Relaxed structures: Fm-3m CaO(100) on Immm LiC(101)

7 cells of CaO(100) on 5 of LiC(101), with [001] along [010]; the film is strained by +0.4% and −4.3% in the plane and +1.3% along its normal. The learned potential PET-MAD placed the film on the substrate, for up to three pairs of terminations. DFT then relaxed up to 6 Å on each side of the interface, with the rest of the substrate held and the rest of the film rigid, and the same atoms of each slab alone.

The interface (70 C, 56 Ca, 70 Li and 56 O atoms), relaxed in r2SCAN+rVV10:
252
Lattice="2.8858 3.8507 0 -14.2883 7.7014 0 0 0 51.2" pbc="T T F"
Li -3.536 2.652 6.584
Li 0.476 2.652 6.584
Li -8.674 6.503 6.584
Li -4.662 6.503 6.584
Li -9.8 10.354 6.584
C -1.488 1.899 7.106
C -7.377 4.753 7.108
C -3.365 4.753 7.108
C 0.647 4.753 7.108
C -10.638 5.75 7.106
C -6.626 5.75 7.106
C -2.614 5.75 7.106
C -12.516 8.604 7.108
C -8.504 8.604 7.108
C -11.764 9.601 7.106
Li -0.165 0.128 7.82
Li -5.303 3.979 7.82
Li -1.291 3.979 7.82
Li -10.441 7.83 7.82
Li -6.429 7.83 7.82
Li -2.008 1.503 9.369
Li -7.147 5.354 9.369
Li -3.135 5.354 9.369
Li -12.285 9.205 9.369
Li -8.273 9.205 9.369
C 0.087 0.717 10.094
C -5.802 3.572 10.094
C -1.79 3.572 10.094
C 2.222 3.572 10.094
C -5.051 4.568 10.094
C -1.039 4.568 10.094
C -10.94 7.423 10.094
C -6.928 7.423 10.094
C -10.19 8.419 10.094
C -6.178 8.419 10.094
Li -3.701 2.777 10.803
Li 0.311 2.777 10.803
Li -8.84 6.627 10.803
Li -4.828 6.628 10.803
Li -9.966 10.478 10.803
Li -0.411 0.308 12.344
Li -5.549 4.159 12.344
Li -1.537 4.159 12.344
Li -10.687 8.009 12.344
Li -6.675 8.009 12.344
C -4.202 2.367 13.055
C -0.19 2.367 13.055
C -3.451 3.368 13.055
C 0.561 3.368 13.055
C -9.34 6.217 13.055
C -5.328 6.217 13.055
C -12.601 7.219 13.055
C -8.589 7.219 13.055
C -4.577 7.219 13.055
C -10.466 10.068 13.055
Li -2.104 1.577 13.766
Li -7.242 5.427 13.766
Li -3.23 5.427 13.766
Li -12.38 9.278 13.766
Li -8.368 9.278 13.766
Li -3.95 2.96 15.317
Li 0.062 2.96 15.317
Li -9.088 6.811 15.317
Li -5.076 6.811 15.317
Li -10.215 10.662 15.317
C -1.852 2.17 16.028
C -7.741 5.019 16.028
C -3.729 5.019 16.028
C 0.283 5.019 16.028
C -11.002 6.021 16.028
C -6.99 6.021 16.028
C -2.978 6.021 16.028
C -12.879 8.87 16.028
C -8.867 8.87 16.028
C -12.128 9.872 16.028
Li -0.505 0.378 16.739
Li -5.643 4.229 16.739
Li -1.631 4.229 16.739
Li -10.781 8.08 16.739
Li -6.769 8.08 16.739
Li -2.351 1.762 18.29
Li -7.489 5.613 18.29
Li -3.477 5.613 18.29
Li -12.628 9.463 18.29
Li -8.616 9.463 18.29
C -0.253 0.972 19
C -6.142 3.821 19
C -2.13 3.821 19
C 1.882 3.821 19
C -5.391 4.823 19
C -1.379 4.823 19
C -11.28 7.672 19
C -7.268 7.672 19
C -10.53 8.673 19
C -6.518 8.673 19
Li -4.044 3.031 19.712
Li -0.032 3.031 19.712
Li -9.182 6.881 19.712
Li -5.17 6.881 19.712
Li -10.309 10.732 19.712
Li -10.944 8.389 21.231
Li -0.731 0.654 21.268
Li -6.02 4.294 21.291
Li -1.938 4.308 21.273
Li -6.987 8.28 21.255
C -3.879 3.427 21.932
C -9.585 6.541 21.935
C -12.842 7.626 21.913
C -10.691 10.467 21.903
C -0.495 2.688 22.021
C 0.27 3.676 22.031
C -1.809 6.335 21.999
C -5.049 7.321 21.989
C -8.903 7.586 21.975
C -5.819 6.34 22.075
Li -3.781 5.473 22.625
Li -12.593 9.715 22.623
Li -8.617 9.69 22.59
Li -2.378 1.873 22.791
Li -7.735 5.499 22.791
Li -13.106 7.457 24.078
Li -1.853 6.404 24.171
Li -9.194 7.538 24.156
Li -0.049 3.34 24.45
Li -5.77 6.657 24.438
C -12.699 9.487 24.836
C -8.874 9.615 24.845
C -3.759 5.474 24.861
C -2.963 1.693 25.02
C -7.919 6.04 25.025
C -11.14 6.843 24.964
C -12.008 10.514 24.993
C -1.761 2.017 25.144
C -4.64 4.61 25.052
C -7.95 4.794 25.128
Li -10.689 8.871 25.709
Li 0 0.842 25.794
Li -6.344 3.49 25.797
Li -2.914 3.688 25.888
Li -9.877 5.463 25.879
O 0.491 0.745 27.704
Ca 1.923 2.686 27.72
Ca -1.556 5.525 27.748
O -10.039 5.689 27.747
Ca -11.932 7.047 27.669
O -3.396 6.96 27.727
Ca -8.565 7.603 27.743
O -10.483 8.965 27.676
Ca -1.291 2.179 27.848
O -3.034 3.647 27.767
Ca -4.876 5.052 27.754
Ca -8.139 4.418 27.852
O 0.153 4.063 27.957
O -6.689 6.374 27.97
O -11.895 7.098 30.103
O -8.616 7.674 30.144
Ca -10.453 9.025 30.122
Ca 0.565 0.772 30.154
O -1.259 2.168 30.204
Ca -3.069 3.589 30.179
Ca 0.189 4.095 30.212
O -8.178 4.408 30.209
O -4.88 4.962 30.177
O -1.629 5.521 30.156
Ca -10.05 5.745 30.163
Ca -6.737 6.328 30.219
Ca -3.444 6.891 30.175
O -12.27 10.39 30.156
O 0.585 0.806 32.587
Ca -1.25 2.182 32.587
Ca 2.028 2.732 32.587
O -3.085 3.557 32.587
O 0.193 4.107 32.587
Ca -4.92 4.932 32.587
Ca -1.642 5.482 32.587
O -10.033 5.757 32.587
O -6.755 6.307 32.587
O -3.477 6.857 32.587
Ca -11.868 7.132 32.587
Ca -8.59 7.683 32.587
Ca -5.312 8.233 32.587
O -10.425 9.058 32.587
Ca 0.585 0.806 35.014
O -1.25 2.182 35.014
O 2.028 2.732 35.014
Ca -3.085 3.557 35.014
Ca 0.193 4.107 35.014
O -4.92 4.932 35.014
O -1.642 5.482 35.014
Ca -10.033 5.757 35.014
Ca -6.755 6.307 35.014
Ca -3.477 6.857 35.014
O -11.868 7.132 35.014
O -8.59 7.683 35.014
O -5.312 8.233 35.014
Ca -10.425 9.058 35.014
O 0.585 0.806 37.442
Ca -1.25 2.182 37.442
Ca 2.028 2.732 37.442
O -3.085 3.557 37.442
O 0.193 4.107 37.442
Ca -4.92 4.932 37.442
Ca -1.642 5.482 37.442
O -10.033 5.757 37.442
O -6.755 6.307 37.442
O -3.477 6.857 37.442
Ca -11.868 7.132 37.442
Ca -8.59 7.683 37.442
Ca -5.312 8.233 37.442
O -10.425 9.058 37.442
Ca 0.585 0.806 39.869
O -1.25 2.182 39.869
O 2.028 2.732 39.869
Ca -3.085 3.557 39.869
Ca 0.193 4.107 39.869
O -4.92 4.932 39.869
O -1.642 5.482 39.869
Ca -10.033 5.757 39.869
Ca -6.755 6.307 39.869
Ca -3.477 6.857 39.869
O -11.868 7.132 39.869
O -8.59 7.683 39.869
O -5.312 8.233 39.869
Ca -10.425 9.058 39.869
O 0.585 0.806 42.269
Ca -1.249 2.182 42.282
Ca 2.029 2.732 42.282
O -3.085 3.556 42.269
O 0.193 4.106 42.269
Ca -4.919 4.932 42.282
Ca -1.641 5.482 42.282
O -10.033 5.757 42.269
O -6.755 6.307 42.269
O -3.477 6.857 42.269
Ca -11.867 7.132 42.282
Ca -8.589 7.683 42.282
Ca -5.311 8.233 42.282
O -10.425 9.057 42.269
O -1.249 2.179 44.641
O 2.029 2.729 44.641
O -4.92 4.929 44.641
O -1.642 5.479 44.641
O -11.868 7.129 44.641
O -8.59 7.679 44.641
O -5.312 8.23 44.641
Ca 0.587 0.803 44.68
Ca -3.083 3.554 44.68
Ca 0.195 4.104 44.68
Ca -10.031 5.754 44.68
Ca -6.753 6.304 44.68
Ca -3.475 6.854 44.68
Ca -10.423 9.055 44.68

The strained slab of Fm-3m CaO(100) alone (56 Ca and 56 O atoms), relaxed in r2SCAN+rVV10:
112
Lattice="2.8858 3.8507 0 -14.2883 7.7014 0 0 0 30.24" pbc="T T F"
O 0.578 0.816 6.705
Ca -1.257 2.191 6.679
Ca 2.021 2.742 6.679
O -3.092 3.566 6.705
O 0.185 4.116 6.704
Ca -4.927 4.942 6.68
Ca -1.649 5.492 6.679
O -10.041 5.767 6.705
O -6.762 6.317 6.705
O -3.484 6.867 6.705
Ca -11.875 7.143 6.679
Ca -8.597 7.692 6.679
Ca -5.319 8.242 6.679
O -10.433 9.067 6.704
Ca 0.578 0.817 9.07
O -1.257 2.192 9.06
O 2.021 2.742 9.059
Ca -3.093 3.567 9.07
Ca 0.185 4.117 9.07
O -4.928 4.942 9.06
O -1.649 5.492 9.06
Ca -10.041 5.767 9.07
Ca -6.763 6.317 9.07
Ca -3.485 6.867 9.07
O -11.876 7.143 9.059
O -8.598 7.693 9.059
O -5.32 8.243 9.059
Ca -10.433 9.068 9.07
O 0.578 0.817 11.481
Ca -1.258 2.193 11.481
Ca 2.02 2.743 11.481
O -3.093 3.568 11.481
O 0.185 4.118 11.481
Ca -4.928 4.943 11.481
Ca -1.65 5.493 11.481
O -10.041 5.768 11.481
O -6.763 6.318 11.481
O -3.485 6.868 11.481
Ca -11.876 7.144 11.481
Ca -8.598 7.694 11.481
Ca -5.32 8.244 11.481
O -10.433 9.069 11.481
Ca 0.578 0.817 13.909
O -1.258 2.193 13.909
O 2.02 2.743 13.909
Ca -3.093 3.568 13.909
Ca 0.185 4.118 13.909
O -4.928 4.943 13.909
O -1.65 5.493 13.909
Ca -10.041 5.768 13.909
Ca -6.763 6.318 13.909
Ca -3.485 6.868 13.909
O -11.876 7.144 13.909
O -8.598 7.694 13.909
O -5.32 8.244 13.909
Ca -10.433 9.069 13.909
O 0.578 0.817 16.336
Ca -1.258 2.193 16.336
Ca 2.02 2.743 16.336
O -3.093 3.568 16.336
O 0.185 4.118 16.336
Ca -4.928 4.943 16.336
Ca -1.65 5.493 16.336
O -10.041 5.768 16.336
O -6.763 6.318 16.336
O -3.485 6.868 16.336
Ca -11.876 7.144 16.336
Ca -8.598 7.694 16.336
Ca -5.32 8.244 16.336
O -10.433 9.069 16.336
Ca 0.578 0.817 18.763
O -1.258 2.193 18.763
O 2.02 2.743 18.763
Ca -3.093 3.568 18.763
Ca 0.185 4.118 18.763
O -4.928 4.943 18.763
O -1.65 5.493 18.763
Ca -10.041 5.768 18.763
Ca -6.763 6.318 18.763
Ca -3.485 6.868 18.763
O -11.876 7.144 18.763
O -8.598 7.694 18.763
O -5.32 8.244 18.763
Ca -10.433 9.069 18.763
O 0.578 0.817 21.163
Ca -1.256 2.193 21.177
Ca 2.022 2.743 21.177
O -3.092 3.567 21.163
O 0.185 4.117 21.163
Ca -4.926 4.943 21.177
Ca -1.649 5.493 21.177
O -10.041 5.768 21.163
O -6.763 6.318 21.163
O -3.485 6.868 21.163
Ca -11.874 7.144 21.177
Ca -8.597 7.694 21.177
Ca -5.319 8.244 21.177
O -10.433 9.068 21.163
O -1.257 2.19 23.535
O 2.021 2.74 23.535
O -4.927 4.94 23.535
O -1.649 5.49 23.535
O -11.875 7.14 23.535
O -8.597 7.69 23.535
O -5.319 8.241 23.535
Ca 0.58 0.814 23.574
Ca -3.09 3.565 23.574
Ca 0.188 4.115 23.574
Ca -10.039 5.765 23.574
Ca -6.761 6.315 23.574
Ca -3.483 6.865 23.574
Ca -10.431 9.066 23.574
